Relaxed structures: amorphous Ge30Zn29Sn24Si17 oxide

A learned potential made each cell by melting and quenching, and DFT then relaxed it at 0 K.

A cell of the glass, with its volume free (Ge11O63Si6Sn9Zn11), relaxed in r2SCAN+rVV10:
100
Lattice="11.0233 0 0 0 11.0233 0 0 0 11.0233" pbc="T T T"
O 9.509 7.095 0.044
O 0.713 4.602 0.075
Zn 7.75 5.948 0.149
O 4.817 8.229 0.223
O 4.219 0.29 0.291
Zn 1.546 2.888 0.51
O 5.837 5.517 0.693
Sn 8.479 0.396 0.766
O 9.68 9.709 0.763
O 5.022 2.957 1.033
Zn 9.449 3.702 0.98
O 7.927 2.332 1.11
O 10.735 2.301 1.172
Si 4.17 1.581 1.418
O 1.379 7.301 1.425
Ge 5.223 7.037 1.607
O 6.915 10.23 1.636
O 2.662 1.921 1.669
Zn 10.529 6.517 1.727
O 6.997 7.357 1.823
O 9.008 5.257 2.086
O 3.841 6.056 2.219
O 5.122 1.05 2.633
Zn 6.576 2.494 2.584
O 9.377 0.442 2.666
O 4.827 8.533 2.674
Ge 10.468 1.83 2.814
Ge 2.285 6.629 2.802
Zn 10.112 9.649 2.775
O 9.634 7.818 2.927
O 1.063 5.43 3.167
O 2.737 10.213 3.155
Ge 7.931 7.676 3.298
Sn 6.135 10.5 3.548
O 10.107 3.353 3.595
O 0.86 1.349 3.657
Ge 8.545 4.668 3.715
O 7.096 3.801 3.771
Si 3.718 9.038 3.759
O 2.696 7.788 4.116
O 7.537 9.163 4.164
Ge 1.535 10.896 4.24
O 7.119 1.016 4.273
O 0.298 9.659 4.298
O 7.617 6.332 4.366
Sn 0.541 4.412 4.84
O 4.702 9.807 4.795
O 9.655 5.18 5.041
O 2.278 3.415 5.099
Zn 0.373 8.007 5.337
O 2.097 0.46 5.787
O 8.658 2.508 5.809
O 1.065 6.157 5.795
Si 7.419 1.398 5.855
O 9.568 7.921 5.859
Zn 8.426 9.443 6.101
Ge 1.804 2.147 6.219
O 0.105 2.868 6.249
Sn 8.496 6.339 6.358
O 6.072 2.099 6.459
O 7.905 0.078 6.626
O 6.932 5.313 6.815
O 1.194 8.463 7.118
Ge 9.503 3.123 7.24
O 7.616 8.06 7.38
Sn 6.225 3.694 7.605
O 9.754 4.962 7.564
Sn 1.838 6.521 7.566
O 4.303 4.204 7.66
O 3.672 7.185 7.713
O 2.568 2.142 7.795
O 0.35 0.077 8.053
O 1.77 4.575 8.194
O 8.029 2.875 8.252
Si 3.049 3.571 8.434
Ge 0.858 9.451 8.515
O 10.639 2.824 8.716
Si 7.038 8.26 8.839
O 5.64 9.183 9.008
O 0.7 6.623 9.245
O 10.399 8.964 9.309
Ge 10.928 1.181 9.368
Sn 10.665 4.867 9.414
O 6.513 6.816 9.415
Sn 4.54 7.341 9.418
O 2.254 9.322 9.579
O 6.079 3.781 9.672
O 3.364 3.314 10.035
O 7.944 8.931 10.021
O 9.395 0.923 10.088
Zn 7.6 2.543 10.11
O 1.323 1.29 10.341
O 6.934 0.552 10.402
O 8.903 4.543 10.35
O 3.674 5.799 10.357
Zn 2.571 10.948 10.441
Si 9.485 8.629 10.574
Ge 4.791 4.257 10.802
Zn 1.825 6.226 10.875
Sn 5.797 10.086 10.929

A cell of the glass, with its volume free (Ge11O62Si6Sn9Zn10), relaxed in r2SCAN+rVV10:
98
Lattice="10.7176 0 0 0 10.7176 0 0 0 10.7176" pbc="T T T"
Zn 1.245 6.688 0.089
O 1.091 0.339 0.207
Zn 4.24 6.443 0.171
Si 6.309 8.884 0.157
O 3.622 2.336 0.284
O 1.965 8.521 0.281
O 7.096 2.657 0.368
Ge 8.737 2.079 0.544
Ge 7.002 4.417 0.682
O 6.099 10.318 0.821
Zn 4.451 0.453 0.955
O 8.961 0.467 1.031
O 10.156 6.102 1.326
O 7.078 7.912 1.285
Ge 1.246 9.76 1.406
O 9.44 3.369 1.538
Si 2.966 2.662 1.745
Ge 0.267 4.459 1.717
O 1.799 5.659 1.759
O 1.431 3.051 2.025
O 10.405 9.052 2.018
O 4.188 6.481 2.142
O 3.909 3.924 2.182
O 7.062 4.739 2.392
O 3.433 1.309 2.547
Si 3.164 5.302 2.549
O 2.671 9.53 2.596
O 0.793 0.461 2.715
Zn 10.224 7.289 2.829
Sn 9.555 0.127 2.89
Zn 3.934 8.18 2.939
Ge 7.231 8.345 2.99
O 7.845 9.935 3.381
O 8.091 1.857 3.505
O 10.28 4.599 3.493
Sn 8.398 3.8 3.584
O 8.408 7.239 3.663
O 5.667 8.518 3.771
Sn 2.337 0.314 4.029
O 2.622 5.069 4.057
O 0.736 7.114 4.311
O 9.65 0.322 4.947
Zn 7.534 0.481 4.915
O 3.526 7.779 4.926
O 4.295 0.012 5.026
O 3.977 2.604 4.992
Zn 0.587 5.281 5.044
O 1.349 1.662 5.171
O 7.288 4.48 5.287
Ge 1.824 8.027 5.323
O 1.505 9.714 5.33
Ge 3.289 4.152 5.394
O 9.764 2.86 5.612
Zn 8.491 7.086 5.566
Si 10.588 1.392 5.78
O 4.655 5.137 5.777
Sn 5.168 8.665 5.815
Si 4.552 1.373 5.898
O 6.493 6.993 5.909
Si 6.202 5.398 6.096
O 9.59 5.578 6.103
O 6.191 1.672 6.152
O 6.848 9.766 6.251
O 1.914 4.486 6.4
Ge 9.334 4.036 6.859
O 1.459 7.241 6.898
O 9.133 8.301 6.906
O 10.411 0.97 7.317
O 3.763 1.255 7.262
O 4.414 8.636 7.623
O 6.244 5.223 7.748
Ge 6.931 1.995 7.771
O 8.056 3.297 7.788
Zn 2.321 5.616 7.936
Sn 0.078 8.193 8.021
Sn 7.908 9.517 7.983
O 10.603 4.279 8.054
O 1.547 9.561 8.374
O 7.518 0.63 8.59
O 3.566 4.038 8.575
O 5.622 2.608 8.808
O 1.511 2.111 8.921
Ge 5.263 4.372 8.881
O 9.677 9.631 9.041
Sn 0.335 0.368 9.116
Sn 3.51 1.909 9.075
Sn 3.286 8.851 9.275
Ge 0.297 3.322 9.411
O 2.916 6.714 9.41
O 10.58 6.883 9.413
O 7.171 8.56 9.525
O 3.776 0.036 9.799
O 9.786 2.087 9.785
O 7.947 5.146 10.173
Zn 9.061 6.56 10.507
O 0.795 4.414 10.611
O 5.378 4.862 10.583
O 4.812 8.246 10.588

A cell of the glass, with its volume free (Ge11O63Si7Sn8Zn11), relaxed in r2SCAN+rVV10:
100
Lattice="10.8049 0 0 0 10.8049 0 0 0 10.8049" pbc="T T T"
Si 7.527 2.157 0.088
O 9.802 4.81 0.204
O 3.814 5.916 0.21
Ge 2.85 9.403 0.23
O 3.526 3.015 0.395
Zn 0.58 7.709 0.421
Zn 8.337 6.247 0.512
Ge 10.445 0.432 0.559
O 4.494 8.784 0.568
O 8.963 1.66 0.769
O 0.614 1.931 0.788
Zn 5.871 10.138 0.809
O 7.612 9.255 0.894
O 6.859 3.141 1.185
Ge 3.273 4.521 1.179
O 9.648 7.622 1.245
Zn 5.019 7.087 1.34
Zn 10.159 3.295 1.379
O 3.157 0.324 1.599
O 6.697 5.985 1.573
O 1.905 8.508 1.631
Si 8.933 9.006 1.749
O 1.649 4.609 1.891
O 10.075 10.187 1.921
Ge 6.266 4.391 2.23
O 4.523 4.502 2.438
O 5.484 10.476 2.672
Si 3.974 0.15 2.986
O 4.23 7.402 3.135
O 10.429 3.654 3.296
O 8.479 8.988 3.336
Ge 1.059 4.725 3.592
Sn 2.28 8.283 3.575
O 6.998 3.928 3.745
O 4.17 1.589 3.853
O 1.55 6.408 3.914
O 1.389 1.643 3.979
Zn 6.669 9.734 4.011
O 3.196 9.977 4.005
O 2.6 4.117 4.488
O 0.528 8.76 4.463
Ge 9.79 9.471 4.518
Ge 2.775 2.357 4.723
Si 4.768 7.242 4.672
O 7.926 6.149 4.818
O 9.739 0.355 4.944
O 6.913 0.57 4.939
Sn 10.515 2.211 4.874
O 5.26 5.783 5.124
O 5.763 8.431 5.121
Ge 6.725 4.77 5.287
O 0.406 4.869 5.463
O 3.303 7.445 5.461
Sn 5.391 1.407 5.826
O 8.749 8.875 5.806
Sn 2.18 5.794 5.944
O 8.992 2.729 5.959
O 5.749 3.418 6.087
Ge 8.18 7.266 6.112
O 3.48 2.098 6.275
Zn 8.246 0.793 6.387
O 0.866 2.451 6.557
Zn 9.568 4.559 6.551
O 7.629 4.787 6.94
O 9.662 6.678 6.944
O 4.673 10.685 6.965
Zn 5.36 8.894 7.126
O 6.868 7.453 7.26
O 6.727 1.478 7.494
O 3.116 5.022 7.547
O 1.573 6.988 7.505
Zn 3.342 3.172 7.919
Ge 0.002 7.581 7.929
O 8.473 10.319 7.904
O 0.111 9.309 7.976
Si 0.508 2.49 8.114
Sn 6.565 3.431 8.102
O 10.431 1.195 8.508
O 10.554 3.974 8.485
O 4.595 7.365 8.467
Si 9.904 10.47 8.545
Ge 6.228 6.662 8.738
Sn 5.332 0.527 8.835
O 4.847 2.486 8.828
O 1.865 2.392 8.992
O 5.785 5.024 9.017
O 6.014 9.51 8.985
Sn 2.974 6.395 9.161
O 10.397 6.699 9.437
O 7.866 2.972 9.544
Si 10.779 5.084 9.737
Zn 7.734 9.191 9.664
O 7.49 7.188 9.829
O 3.608 0.042 9.898
O 1.556 5.159 9.998
O 2.093 8.077 9.954
O 9.635 10.161 10.133
O 6.509 0.903 10.586
O 1.285 10.521 10.714
Sn 2.44 1.47 10.775

A cell of the glass, with its volume free (Ge11O63Si6Sn9Zn11), relaxed in r2SCAN+rVV10:
100
Lattice="10.9807 0 0 0 10.9807 0 0 0 10.9807" pbc="T T T"
Zn 0.48 4.14 0.022
O 3.736 5.88 0.154
O 10.908 2.278 0.438
O 1.367 10.879 0.438
Ge 1.682 1.645 0.462
Ge 2.266 6.655 0.565
Zn 3.976 3.828 0.714
O 6.166 5.69 0.825
Ge 7.751 4.921 0.902
O 9.022 6.129 0.858
O 2.176 8.377 0.937
O 10.306 8.631 0.947
O 4.427 10.324 1.603
Zn 5.901 0.727 1.703
O 4.887 7.75 1.807
O 9.638 0.727 1.868
O 4.939 2.463 1.87
Ge 9.945 10.056 2.001
O 0.265 4.11 2.14
Ge 9.034 7.401 2.08
O 7.621 3.801 2.194
O 1.57 1.661 2.349
Ge 10.74 2.198 2.292
O 1.887 6.288 2.285
O 8.445 9.147 2.393
O 2.943 4.054 2.617
Si 4.517 9.092 2.662
Zn 5.889 6.367 2.781
Si 1.545 4.749 2.945
Sn 1.389 8.18 2.99
O 10.489 7.063 3.061
Zn 3.244 2.229 3.241
O 7.692 6.898 3.178
O 7.078 1.225 3.278
O 0.251 9.832 3.268
Sn 6.131 3.001 3.447
O 3.146 8.922 3.503
O 5.636 9.348 3.821
O 10.043 2.348 3.877
O 5.324 4.816 3.943
Zn 7.671 8.672 4.181
O 1.198 5.041 4.476
O 4.591 2.18 4.591
O 4.866 7.074 4.7
O 9.001 10.388 4.667
Sn 8.544 1.372 4.813
Sn 10.688 6.236 5
O 1.002 7.91 4.951
O 7.366 3.134 5.189
O 9.252 4.92 5.276
Sn 10.619 9.44 5.33
Si 5.238 5.631 5.362
O 9.322 7.847 5.448
Ge 4.942 8.685 5.488
Si 7.919 4.471 5.971
O 6.747 5.607 5.956
O 6.738 8.607 5.985
O 6.974 0.593 6.14
Zn 5.018 1.086 6.06
O 4.342 10.214 6.068
O 9.546 1.608 6.561
O 4.248 5.334 6.62
O 0.886 10.055 6.695
Ge 7.295 10.03 6.851
O 10.86 6.323 6.955
O 4.243 7.931 7.107
Zn 9.123 7.479 7.31
O 8.983 9.795 7.327
O 7.944 4.248 7.63
Si 3.953 6.475 7.801
Zn 4.276 9.834 8.014
O 4.777 1.018 8.07
Sn 9.481 0.653 8.276
Si 1.071 9.975 8.309
O 6.371 9.798 8.363
O 2.505 6.352 8.475
Sn 0.464 6.46 8.773
O 2.582 10.152 8.847
O 0.267 0.258 8.933
O 5.226 6.243 8.905
Ge 9.033 3.8 8.987
Zn 6.184 4.551 9.025
O 0.527 8.573 8.967
O 9.409 7.042 9.089
O 10.639 4.428 9.156
O 8.748 2.133 9.321
Ge 4.913 1.552 9.692
O 8.718 10.377 9.887
O 5.164 3.245 9.985
O 4.352 8.793 10.032
Ge 7.01 9.993 10.016
Zn 9.762 8.669 10.065
O 7.838 4.44 10.165
O 6.17 0.479 10.637
O 3.545 1.009 10.692
O 0.839 6.106 10.733
Sn 5.328 7.238 10.795
O 6.98 8.438 10.807
O 2.269 3.227 10.888
Sn 3.058 10.008 10.911

A cell of the glass, with its volume free (Ge11O62Si6Sn9Zn10), relaxed in r2SCAN+rVV10:
98
Lattice="10.8516 0 0 0 10.8516 0 0 0 10.8516" pbc="T T T"
O 6.973 5.105 0.028
O 5.062 10.033 0.233
Sn 6.455 0.655 0.321
O 0.689 0.944 0.384
O 0.662 9.14 0.402
Ge 5.619 6.161 0.521
O 8.481 1.205 0.834
O 5.176 2.051 0.803
O 1.357 6.175 0.802
Sn 10.597 7.461 1.089
O 3.426 7.865 1.261
Si 0.968 10.465 1.295
O 8.819 8.527 1.49
Ge 3.951 9.531 1.512
O 10.106 3.102 1.678
O 2.54 10.548 1.683
O 4.89 4.983 1.898
O 9.697 5.797 1.875
O 5.99 7.091 2.162
Ge 8.635 2.237 2.3
O 7.356 3.349 2.28
O 6.844 10.791 2.302
Sn 5.423 3.099 2.432
Zn 8.815 10.322 2.448
Si 10.288 4.492 2.54
Zn 2.255 6.717 2.629
O 0 10.579 2.612
Zn 7.824 7.613 2.84
O 0.629 7.677 2.93
O 0.996 4.588 3.07
O 4.524 9.597 3.176
Ge 5.39 5.955 3.498
O 8.926 1.219 3.674
Ge 5.703 10.79 3.674
O 5.079 1.593 3.834
O 7.576 6.02 3.797
O 9.391 4.062 3.883
O 3.566 6.277 3.953
Zn 10.732 8.926 4.035
O 5.581 4.227 4.149
O 8.714 9.07 4.196
Zn 10.699 1.075 4.335
O 3.1 3.271 4.45
Ge 1.58 4.004 4.616
Si 8.609 5.231 4.686
O 5.671 6.951 5.056
O 9.841 6.171 5.2
O 6.318 10.144 5.171
O 0.47 10.299 5.201
O 0.482 2.781 5.302
Sn 4.702 3.104 5.667
O 1.514 5.429 5.721
Ge 7.826 9.438 5.71
O 6.47 2.265 6.048
Sn 3.829 6.694 5.977
O 7.781 4.758 6.056
Si 0.088 5.993 6.372
O 3.218 10.449 6.357
O 2.347 7.825 6.54
O 4.722 4.95 6.6
O 7.862 7.902 6.592
Ge 1.511 10.386 6.563
O 8.619 10.559 6.808
Sn 6.557 6.362 6.896
O 9.036 2.315 7.039
Ge 7.548 3.151 7.005
O 3.938 2.112 7.185
O 0.033 7.399 7.188
O 1.06 1.106 7.267
Sn 0.026 2.839 7.33
O 10.514 4.821 7.419
O 4.998 7.361 7.561
Ge 4.069 0.449 7.736
Si 1.658 7.924 8.045
O 0.996 9.494 8.039
O 5.422 10.311 8.09
Zn 9.194 7.718 8.223
O 6.904 3.748 8.516
O 7.824 6.101 8.485
Ge 8.461 10.809 8.57
O 1.452 6.46 8.899
O 9.937 0.752 9.133
O 2.951 8.342 9.121
Zn 5.03 8.715 9.076
O 3.064 0.446 9.215
O 0.69 2.847 9.203
O 8.371 9.188 9.177
Sn 1.161 0.8 9.324
O 7.223 0.94 9.353
Si 7.734 4.78 9.504
Zn 10.68 5.392 9.482
O 9.194 4.123 9.818
O 9.73 7.019 10.143
O 4.271 5.674 10.316
Sn 2.757 6.856 10.441
O 6.097 7.626 10.402
Zn 9.801 2.32 10.48
Zn 7.925 8.023 10.646

A cell of the glass, with its volume free (Ge11O63Si6Sn9Zn11), relaxed in r2SCAN+rVV10:
100
Lattice="10.7697 0 0 0 10.7697 0 0 0 10.7697" pbc="T T T"
O 2.627 7.293 0.011
Si 2.344 0.452 0.245
O 9.379 10.366 0.214
O 8.605 4.784 0.432
O 2.534 2.138 0.581
Si 6.592 8.596 0.638
Zn 9.235 6.709 0.731
O 7.996 1.984 0.93
O 5.012 8.516 0.949
Ge 6.629 0.837 1.141
Ge 1.328 5.159 1.057
Zn 6.826 5.284 1.078
O 0.378 6.649 1.201
O 7.4 7.273 1.181
Sn 1.349 8.561 1.342
Sn 4.136 6.825 1.36
Sn 4.143 3.121 1.532
O 3.064 5.017 1.478
O 7.078 9.938 1.476
Sn 9.439 3.269 1.621
O 2.02 10.442 1.611
O 5.246 1.492 1.935
Zn 9.61 10.732 2.143
O 10.656 1.688 2.16
O 0.453 4.13 2.178
O 5.585 4.372 2.377
O 2.677 7.769 2.514
O 10.582 9.05 2.569
O 8.436 4.345 3.008
O 2.975 2.534 3.13
Ge 1.272 1.982 3.23
O 4.82 6.872 3.274
O 8.331 0.685 3.36
O 9.315 7.152 3.603
O 2.214 5.585 4.134
Ge 8.828 5.575 4.149
Si 10.344 8.373 4.061
O 1.227 0.536 4.234
Sn 5.391 5.273 4.207
Sn 2.955 7.529 4.476
Zn 4.141 2.129 4.699
O 0.803 2.994 4.671
O 6.785 9.302 4.742
O 0.946 7.952 4.822
Ge 8.095 10.477 4.755
O 5.46 0.904 5.038
Ge 1.012 4.712 5.022
O 7.253 5.672 5.034
O 9.593 9.501 4.955
O 3.808 9.214 5.113
O 4.624 3.917 5.314
O 10.082 5.195 5.298
Ge 5.323 10.034 5.463
O 4.245 6.566 5.798
Sn 0.998 1.155 6.094
O 7.879 3.275 6.23
O 8.11 0.598 6.282
O 2.881 1.856 6.284
O 1.46 4.904 6.71
Zn 3.398 5.013 6.655
O 1.273 10.106 6.826
Si 8.609 1.991 6.916
O 10.238 2.032 6.942
O 9.707 7.684 6.983
Sn 7.446 5.02 7.067
Zn 5.129 7.722 7.109
O 5.768 9.645 7.18
Ge 0.151 8.895 7.322
Zn 10.749 6.012 7.384
O 6.752 6.803 7.538
Si 3.416 2.243 7.794
O 4.127 3.698 7.909
O 1.289 7.538 8.035
O 9.141 5.222 8.082
O 4.621 1.238 8.201
Zn 8.074 7.861 8.403
O 3.9 8.593 8.446
O 8.167 2.122 8.524
O 1.955 2.4 8.472
O 9.895 9.879 8.457
O 3.639 5.962 8.587
O 6.451 4.318 8.712
Zn 6.142 2.327 9.031
Ge 2.745 7.457 9.045
Sn 5.107 10.148 9.078
Zn 8.961 3.981 9.443
Ge 4.795 4.781 9.368
O 6.635 8.845 9.751
O 9.263 7.855 9.939
Zn 8.957 1.14 9.983
Si 10.026 9.293 9.972
O 6.348 0.718 10.123
O 1.004 0.794 10.142
Ge 1.191 2.603 10.055
O 1.345 4.424 10.214
O 0.802 8.996 10.291
O 3.589 10.591 10.273
O 10.161 2.756 10.377
O 4.784 3.319 10.406
O 5.309 5.895 10.709
